Relaxed point defects in Sr3LaAlNb4SiO14 (P21)

Each is one defect in a periodic cell, named by the atoms that it adds and removes. Nearby atoms may have rearranged, and its site needn't be the most stable one. Unless it was free, the lattice is the bulk crystal's, which may come from another functional.

One interstitial H atom (Al4HLa4Nb16O56Si4Sr12, charge +1), loosely relaxed in HSE06:
97
Lattice="0 -10.0925 0 -10.9891 0 0.0039 0.1625 0 -11.6291" pbc="T T T"
Nb -5.342 -8.156 -10.889
O -1.264 -7.375 -10.928
O -4.035 -6.477 -10.921
O -6.689 -6.441 -10.924
Nb -5.313 -3.107 -10.883
O -1.278 -2.365 -10.93
O -6.713 -1.44 -10.941
O -4.052 -1.413 -10.928
La -2.262 -10.063 -10.794
La -2.239 -5.019 -10.818
O -9.372 -7.589 -10.164
O -9.389 -2.544 -10.166
Sr -8.606 -0.067 -9.864
Sr -8.639 -5.097 -9.806
Al -0.068 -7.721 -9.742
Al -0.083 -2.688 -9.737
O -4.013 -9.031 -9.458
O -6.609 -3.955 -9.455
O -6.62 -8.996 -9.441
Nb -5.33 -5.641 -9.44
O -3.994 -3.982 -9.45
Nb -5.349 -0.6 -9.442
O -0.374 -9.426 -9.199
O -0.389 -4.378 -9.162
O -0.26 -6.806 -8.214
O -0.275 -1.755 -8.224
O -6.668 -6.468 -8.051
Nb -5.353 -8.167 -7.991
O -4.067 -6.49 -7.984
Nb -5.353 -3.119 -7.995
O -6.674 -1.426 -8.048
O -4.069 -1.441 -7.985
Si -0.1 -0.17 -7.776
Si -0.106 -5.222 -7.748
O -9.517 -10.036 -7.42
O -9.525 -4.984 -7.391
Sr -8.647 -7.568 -7.27
Sr -8.648 -2.52 -7.256
Sr -2.242 -7.494 -6.738
Sr -2.241 -2.485 -6.746
O -1.155 -9.925 -6.627
O -6.734 -8.993 -6.553
Nb -5.397 -5.634 -6.551
O -1.162 -4.907 -6.592
O -6.733 -3.95 -6.553
Nb -5.399 -0.586 -6.553
O -4.105 -9.005 -6.473
O -4.113 -3.956 -6.478
O -6.733 -6.48 -5.151
O -6.742 -1.438 -5.159
Nb -5.447 -8.155 -5.078
O -4.107 -6.472 -5.078
Nb -5.448 -3.108 -5.076
O -4.116 -1.427 -5.079
O -9.684 -7.396 -5.008
O -9.686 -2.376 -5.01
Sr -8.589 -10.028 -4.92
Sr -8.595 -4.989 -4.886
Sr -2.222 -10.085 -4.388
Sr -2.193 -5.061 -4.298
O -1.316 -7.532 -4.189
O -1.308 -2.459 -4.173
Si -10.731 -7.738 -3.854
Si -10.727 -2.706 -3.846
O -6.784 -9.013 -3.65
O -4.192 -9.007 -3.577
Nb -5.481 -5.643 -3.64
O -6.77 -3.97 -3.639
O -4.177 -3.948 -3.586
Nb -5.503 -0.605 -3.635
O -10.528 -9.331 -3.422
O -10.53 -4.282 -3.374
O -10.442 -6.908 -2.43
O -10.404 -1.871 -2.429
Nb -5.517 -8.171 -2.19
O -6.831 -6.477 -2.185
O -4.219 -6.488 -2.187
Nb -5.494 -3.118 -2.189
O -6.866 -1.472 -2.162
O -4.232 -1.419 -2.176
Al -10.73 -0.188 -1.96
Al -10.78 -5.219 -1.878
Sr -2.204 -7.628 -1.653
Sr -2.209 -2.567 -1.657
O -1.461 -5.047 -1.475
O -1.336 -10.07 -1.365
H -8.429 -9.886 -1.105
O -9.377 -9.985 -0.824
La -8.541 -7.267 -0.765
La -8.579 -2.639 -0.765
O -6.879 -8.993 -0.724
O -4.164 -9.006 -0.691
Nb -5.487 -5.632 -0.742
O -9.556 -4.952 -0.67
O -6.776 -3.973 -0.706
O -4.131 -3.947 -0.688
Nb -5.54 -0.587 -0.743

One interstitial H atom (Al4HLa4Nb16O56Si4Sr12, charge -1), relaxed in HSE06:
97
Lattice="0 -10.0925 0 -10.9891 0 0.0039 0.1625 0 -11.6291" pbc="T T T"
Nb -5.323 -8.156 -10.877
O -1.264 -7.463 -10.941
O -6.686 -6.48 -10.921
O -4.04 -6.471 -10.912
Nb -5.327 -3.104 -10.875
O -6.7 -1.427 -10.924
O -4.054 -1.411 -10.918
La -2.243 -10.057 -10.839
La -2.256 -5.05 -10.827
O -1.352 -2.249 -10.832
O -9.398 -2.542 -10.12
O -9.384 -7.618 -10.048
Sr -8.634 -0.027 -9.965
Sr -8.613 -5.151 -9.899
Al -0.092 -7.751 -9.71
Al -0.102 -2.662 -9.728
O -6.61 -9 -9.431
O -3.994 -9.033 -9.447
Nb -5.335 -5.644 -9.429
O -3.997 -3.988 -9.449
O -6.614 -3.949 -9.428
Nb -5.336 -0.596 -9.429
O -0.441 -4.357 -9.17
O -0.434 -9.431 -9.127
O -0.362 -6.787 -8.228
O -0.266 -1.768 -8.181
Nb -5.342 -8.169 -7.98
O -6.658 -6.475 -8.029
O -4.055 -6.489 -7.969
Nb -5.336 -3.12 -7.98
O -6.647 -1.428 -8.026
O -4.051 -1.441 -7.969
Si -0.131 -5.214 -7.766
Si -0.098 -0.186 -7.728
O -9.537 -5.019 -7.454
O -9.515 -10.034 -7.402
Sr -8.651 -2.559 -7.407
Sr -8.645 -7.596 -7.286
Sr -2.239 -7.507 -6.681
Sr -2.224 -2.457 -6.696
O -1.145 -4.879 -6.575
O -1.128 -9.964 -6.544
O -6.722 -8.996 -6.537
O -4.097 -9.002 -6.465
Nb -5.384 -5.629 -6.537
O -4.092 -3.955 -6.467
O -6.721 -3.943 -6.544
Nb -5.383 -0.584 -6.535
O -9.716 -2.474 -5.21
Nb -5.437 -8.153 -5.065
O -9.722 -7.306 -5.056
O -6.725 -6.475 -5.141
O -4.094 -6.464 -5.061
Nb -5.43 -3.108 -5.065
O -6.718 -1.435 -5.134
O -4.086 -1.422 -5.061
Sr -8.604 -4.969 -4.908
Sr -8.625 -0.026 -4.827
O -1.322 -7.489 -4.204
Sr -2.144 -5.046 -4.244
Sr -2.161 -0.016 -4.241
O -1.257 -2.449 -4.147
Si -10.647 -2.669 -3.918
Si -10.724 -7.62 -3.846
O -6.772 -9.016 -3.642
O -4.17 -8.995 -3.572
Nb -5.481 -5.644 -3.624
O -6.764 -3.963 -3.638
O -4.165 -3.954 -3.572
Nb -5.477 -0.598 -3.621
O -10.478 -9.18 -3.369
O -10.452 -4.213 -3.365
O -10.115 -1.623 -2.749
O -10.46 -6.751 -2.469
Nb -5.499 -8.165 -2.174
O -6.832 -6.506 -2.17
O -4.221 -6.479 -2.165
Nb -5.492 -3.117 -2.172
O -6.832 -1.463 -2.168
O -4.213 -1.431 -2.16
Al -10.691 -0.126 -1.938
Sr -2.163 -7.604 -1.69
Al -10.75 -4.989 -1.729
Sr -2.154 -2.589 -1.618
O -1.408 -0.063 -1.576
O -1.513 -5.141 -1.46
H -10.865 -3.31 -1.061
La -8.648 -7.468 -0.823
La -8.648 -2.513 -0.804
O -6.801 -8.975 -0.695
O -4.141 -8.997 -0.685
Nb -5.52 -5.63 -0.73
O -4.143 -3.952 -0.67
O -6.804 -3.933 -0.699
Nb -5.526 -0.581 -0.732
O -9.593 -9.941 -0.645
O -9.439 -5.214 -0.577

One interstitial H atom (Al4HLa4Nb16O56Si4Sr12, atomic moments summing to 0.9 μB), loosely relaxed in HSE06:
97
Lattice="0 -10.0925 0 -10.9891 0 0.0039 0.1625 0 -11.6291" pbc="T T T"
Nb -5.321 -8.16 -10.879
O -1.27 -7.457 -10.936
O -6.676 -6.485 -10.919
O -4.047 -6.472 -10.913
Nb -5.325 -3.109 -10.877
O -6.691 -1.433 -10.922
O -4.059 -1.413 -10.918
La -2.221 -10.061 -10.84
La -2.235 -5.058 -10.827
O -1.362 -2.247 -10.827
O -9.381 -7.615 -10.053
O -9.398 -2.542 -10.122
Sr -8.647 -0.025 -9.964
Sr -8.624 -5.147 -9.9
Al -0.09 -7.747 -9.71
Al -0.105 -2.661 -9.729
O -6.602 -9.006 -9.432
O -4.003 -9.037 -9.447
Nb -5.334 -5.65 -9.434
O -6.605 -3.955 -9.429
O -4.005 -3.993 -9.45
Nb -5.335 -0.603 -9.437
O -0.438 -4.356 -9.169
O -0.429 -9.427 -9.128
O -0.352 -6.787 -8.224
O -0.262 -1.765 -8.181
Nb -5.34 -8.171 -7.99
O -6.647 -6.478 -8.024
O -4.065 -6.491 -7.965
Nb -5.334 -3.123 -7.991
O -6.634 -1.431 -8.022
O -4.062 -1.441 -7.964
Si -0.129 -5.211 -7.764
Si -0.098 -0.182 -7.727
O -9.516 -10.03 -7.393
O -9.536 -5.014 -7.448
Sr -8.666 -2.551 -7.405
Sr -8.663 -7.591 -7.282
Sr -2.22 -7.509 -6.684
Sr -2.205 -2.457 -6.699
O -1.15 -4.877 -6.578
O -1.137 -9.965 -6.549
O -6.709 -8.987 -6.536
O -4.108 -8.99 -6.464
Nb -5.382 -5.617 -6.544
O -6.706 -3.934 -6.544
O -4.102 -3.944 -6.465
Nb -5.38 -0.571 -6.542
O -9.712 -2.476 -5.206
Nb -5.438 -8.144 -5.061
O -9.719 -7.305 -5.051
O -6.711 -6.465 -5.142
O -4.106 -6.458 -5.062
Nb -5.43 -3.097 -5.061
O -6.705 -1.424 -5.135
O -4.097 -1.413 -5.062
Sr -8.62 -4.971 -4.904
Sr -8.645 -0.034 -4.817
O -1.327 -7.484 -4.213
Sr -2.128 -5.04 -4.247
O -1.261 -2.442 -4.151
Sr -2.145 -0.008 -4.245
Si -10.652 -2.667 -3.918
Si -10.729 -7.621 -3.848
O -6.76 -9.018 -3.645
O -4.179 -8.998 -3.575
Nb -5.479 -5.645 -3.618
O -6.751 -3.963 -3.642
O -4.172 -3.956 -3.576
Nb -5.475 -0.602 -3.616
O -10.495 -9.183 -3.373
O -10.464 -4.212 -3.363
O -10.121 -1.623 -2.745
O -10.471 -6.755 -2.467
Nb -5.498 -8.173 -2.171
O -6.82 -6.512 -2.169
O -4.228 -6.486 -2.163
Nb -5.491 -3.125 -2.17
O -6.818 -1.468 -2.166
O -4.22 -1.437 -2.158
Al -10.695 -0.124 -1.935
Sr -2.151 -7.601 -1.69
Al -10.748 -4.994 -1.73
Sr -2.143 -2.588 -1.611
O -1.413 -0.061 -1.57
O -1.513 -5.138 -1.457
H -10.874 -3.324 -1.074
La -8.668 -7.476 -0.821
La -8.674 -2.521 -0.803
O -6.791 -8.979 -0.694
O -4.149 -9.004 -0.684
Nb -5.521 -5.633 -0.732
O -4.151 -3.959 -0.67
O -6.794 -3.934 -0.698
Nb -5.525 -0.586 -0.731
O -9.592 -9.943 -0.643
O -9.428 -5.216 -0.586
